Relaxed structures: Cmcm TaB(010) on Ccce AuSn4(010)

4 cells of TaB(010) on 1 of AuSn4(010), with [001] along [001]; the film is strained by +3.4% and −0.2% in the plane and −0.5% along its normal. The learned potential PET-MAD placed the film on the substrate, for up to three pairs of terminations. DFT then relaxed up to 6 Å on each side of the interface, with the rest of the substrate held and the rest of the film rigid, and the same atoms of each slab alone.

The interface (4 Au, 24 B, 16 Sn and 24 Ta atoms), relaxed in r2SCAN+rVV10:
68
Lattice="6.5157 0 0 0 6.5326 0 0 0 35.84" pbc="T T F"
Au 6.513 6.525 6.6
Sn 4.656 1.823 6.986
Sn 1.808 1.851 7.041
Sn 1.854 4.696 6.981
Sn 4.698 4.671 7.045
Sn 1.076 1.083 9.846
Sn 5.443 5.458 9.848
Sn 4.334 2.194 9.877
Sn 2.18 4.349 9.878
Au 3.258 0 11.4
Au 0 3.266 11.4
Sn 5.509 1.002 12.844
Sn 4.251 4.267 12.81
Sn 2.097 2.115 12.902
Sn 1.111 5.478 13.242
Au 2.477 2.476 15.614
Sn 4.704 1.03 15.663
Sn 4.027 4.794 15.691
Sn 0.032 3.325 15.847
Sn 1.129 6.323 16.316
Ta 2.693 1.43 18.179
Ta 5.954 1.428 18.202
Ta 2.654 4.642 18.172
Ta 5.902 4.698 18.202
B 1.056 3.046 18.997
B 4.3 3.047 18.972
B 1.038 6.317 19.01
B 4.286 6.321 18.97
B 2.678 3.038 19.982
B 5.94 3.057 19.973
B 2.672 6.314 19.955
B 5.93 6.322 19.98
Ta 1.05 1.42 20.717
Ta 4.307 1.419 20.709
Ta 1.047 4.678 20.711
Ta 4.295 4.68 20.703
Ta 2.675 3.05 22.531
Ta 5.933 3.051 22.53
Ta 2.676 6.314 22.529
Ta 5.935 6.315 22.531
B 1.046 1.416 23.243
B 4.304 1.416 23.243
B 1.046 4.683 23.243
B 4.304 4.683 23.243
B 2.675 1.417 24.312
B 5.933 1.417 24.312
B 2.675 4.683 24.312
B 5.933 4.683 24.312
Ta 1.046 3.05 25.017
Ta 4.304 3.05 25.017
Ta 1.046 6.316 25.017
Ta 4.304 6.316 25.017
Ta 2.676 1.414 26.818
Ta 5.934 1.414 26.818
Ta 2.676 4.68 26.818
Ta 5.934 4.68 26.818
B 1.047 3.048 27.547
B 4.304 3.048 27.547
B 1.047 6.314 27.547
B 4.304 6.314 27.547
B 2.673 3.046 28.573
B 5.931 3.046 28.573
B 2.673 6.312 28.573
B 5.931 6.312 28.573
Ta 1.044 1.415 29.269
Ta 4.301 1.415 29.269
Ta 1.044 4.681 29.269
Ta 4.301 4.681 29.269

The strained slab of Cmcm TaB(010) alone (24 B and 24 Ta atoms), relaxed in r2SCAN+rVV10:
48
Lattice="6.5157 0 0 0 6.5326 0 0 0 24" pbc="T T F"
Ta 2.666 1.436 6.489
Ta 5.921 1.438 6.489
Ta 2.663 4.703 6.489
Ta 5.924 4.701 6.489
B 1.036 3.069 7.161
B 4.293 3.07 7.161
B 1.035 6.336 7.16
B 4.293 6.335 7.16
B 2.666 3.07 8.205
B 5.924 3.069 8.206
B 2.666 6.336 8.205
B 5.923 6.336 8.204
Ta 1.037 1.436 8.921
Ta 4.295 1.436 8.922
Ta 1.037 4.703 8.922
Ta 4.295 4.703 8.921
Ta 2.666 3.069 10.759
Ta 5.923 3.069 10.759
Ta 2.666 6.336 10.759
Ta 5.923 6.336 10.759
B 1.037 1.436 11.467
B 4.295 1.436 11.467
B 1.037 4.702 11.467
B 4.295 4.702 11.467
B 2.666 1.436 12.537
B 5.923 1.436 12.537
B 2.666 4.703 12.537
B 5.923 4.703 12.537
Ta 1.037 3.07 13.242
Ta 4.295 3.07 13.242
Ta 1.037 6.336 13.242
Ta 4.295 6.336 13.242
Ta 2.667 1.434 15.043
Ta 5.925 1.434 15.043
Ta 2.667 4.7 15.043
Ta 5.925 4.7 15.043
B 1.037 3.067 15.772
B 4.295 3.067 15.772
B 1.037 6.334 15.772
B 4.295 6.334 15.772
B 2.664 3.065 16.797
B 5.921 3.065 16.797
B 2.664 6.332 16.797
B 5.921 6.332 16.797
Ta 1.034 1.435 17.494
Ta 4.292 1.435 17.494
Ta 1.034 4.701 17.494
Ta 4.292 4.701 17.494

The interface (4 Au, 24 B, 16 Sn and 24 Ta atoms), relaxed in r2SCAN+rVV10:
68
Lattice="6.5157 0 0 0 6.5326 0 0 0 36" pbc="T T F"
Au 6.513 6.525 6.573
Sn 4.656 1.823 6.958
Sn 1.808 1.851 7.014
Sn 1.854 4.696 6.954
Sn 4.698 4.671 7.018
Sn 1.076 1.083 9.819
Sn 4.334 2.194 9.85
Sn 5.443 5.458 9.82
Sn 2.18 4.349 9.851
Au 3.258 0 11.373
Au 0 3.266 11.373
Sn 5.526 0.964 12.718
Sn 4.365 4.373 12.888
Sn 1.128 5.38 12.956
Sn 2.233 2.215 13.105
Sn 4.548 0.884 15.418
Au 2.208 2.166 15.968
Sn 6.186 3.327 16.024
Sn 3.472 4.633 15.986
Sn 0.851 6.203 15.954
B 3.197 2.506 18.042
B 3.215 5.788 18.124
B 6.445 5.803 18.118
B 6.438 2.514 18.194
Ta 4.828 0.884 18.49
Ta 1.566 4.15 18.453
Ta 1.567 0.884 18.577
Ta 4.822 4.16 18.584
Ta 3.19 2.514 20.407
Ta 6.445 2.515 20.442
Ta 3.189 5.782 20.434
Ta 6.448 5.782 20.427
B 1.559 0.882 21.068
B 4.816 0.883 21.06
B 1.561 4.149 21.053
B 4.816 4.149 21.075
B 3.192 0.887 22.211
B 6.443 0.878 22.222
B 3.186 4.146 22.207
B 6.448 4.151 22.22
Ta 1.562 2.517 22.909
Ta 4.816 2.517 22.912
Ta 1.56 5.78 22.91
Ta 4.816 5.781 22.911
Ta 3.188 0.883 24.711
Ta 6.446 0.883 24.711
Ta 3.188 4.15 24.711
Ta 6.446 4.15 24.711
B 1.559 2.516 25.402
B 4.817 2.516 25.402
B 1.559 5.782 25.402
B 4.817 5.782 25.402
B 3.188 2.516 26.52
B 6.446 2.516 26.52
B 3.188 5.782 26.52
B 6.446 5.782 26.52
Ta 1.561 0.882 27.165
Ta 4.818 0.882 27.165
Ta 1.561 4.149 27.165
Ta 4.818 4.149 27.165
Ta 3.191 2.516 29.071
Ta 6.449 2.516 29.071
Ta 3.191 5.782 29.071
Ta 6.449 5.782 29.071
B 1.562 0.883 29.434
B 4.82 0.883 29.434
B 1.562 4.149 29.434
B 4.82 4.149 29.434

The strained slab of Cmcm TaB(010) alone (24 B and 24 Ta atoms), relaxed in r2SCAN+rVV10:
48
Lattice="6.5157 0 0 0 6.5326 0 0 0 25.6" pbc="T T F"
B 3.17 2.528 7.102
B 6.428 2.528 7.101
B 3.17 5.794 7.101
B 6.428 5.794 7.102
Ta 1.541 0.895 7.519
Ta 4.799 0.895 7.519
Ta 1.541 4.161 7.519
Ta 4.799 4.161 7.519
Ta 3.17 2.528 9.427
Ta 6.428 2.528 9.427
Ta 3.17 5.794 9.427
Ta 6.428 5.794 9.427
B 1.541 0.895 10.053
B 4.799 0.895 10.053
B 1.541 4.161 10.053
B 4.799 4.161 10.053
B 3.17 0.895 11.21
B 6.427 0.895 11.21
B 3.17 4.161 11.21
B 6.427 4.161 11.21
Ta 1.541 2.528 11.903
Ta 4.798 2.528 11.903
Ta 1.541 5.794 11.903
Ta 4.798 5.794 11.903
Ta 3.17 0.895 13.706
Ta 6.427 0.895 13.706
Ta 3.17 4.161 13.706
Ta 6.427 4.161 13.706
B 1.54 2.528 14.396
B 4.798 2.528 14.396
B 1.54 5.794 14.396
B 4.798 5.794 14.396
B 3.17 2.527 15.515
B 6.428 2.527 15.515
B 3.17 5.794 15.515
B 6.428 5.794 15.515
Ta 1.542 0.894 16.159
Ta 4.8 0.894 16.159
Ta 1.542 4.16 16.159
Ta 4.8 4.16 16.159
Ta 3.172 2.528 18.066
Ta 6.43 2.528 18.066
Ta 3.172 5.794 18.066
Ta 6.43 5.794 18.066
B 1.544 0.894 18.429
B 4.801 0.894 18.429
B 1.544 4.161 18.429
B 4.801 4.161 18.429
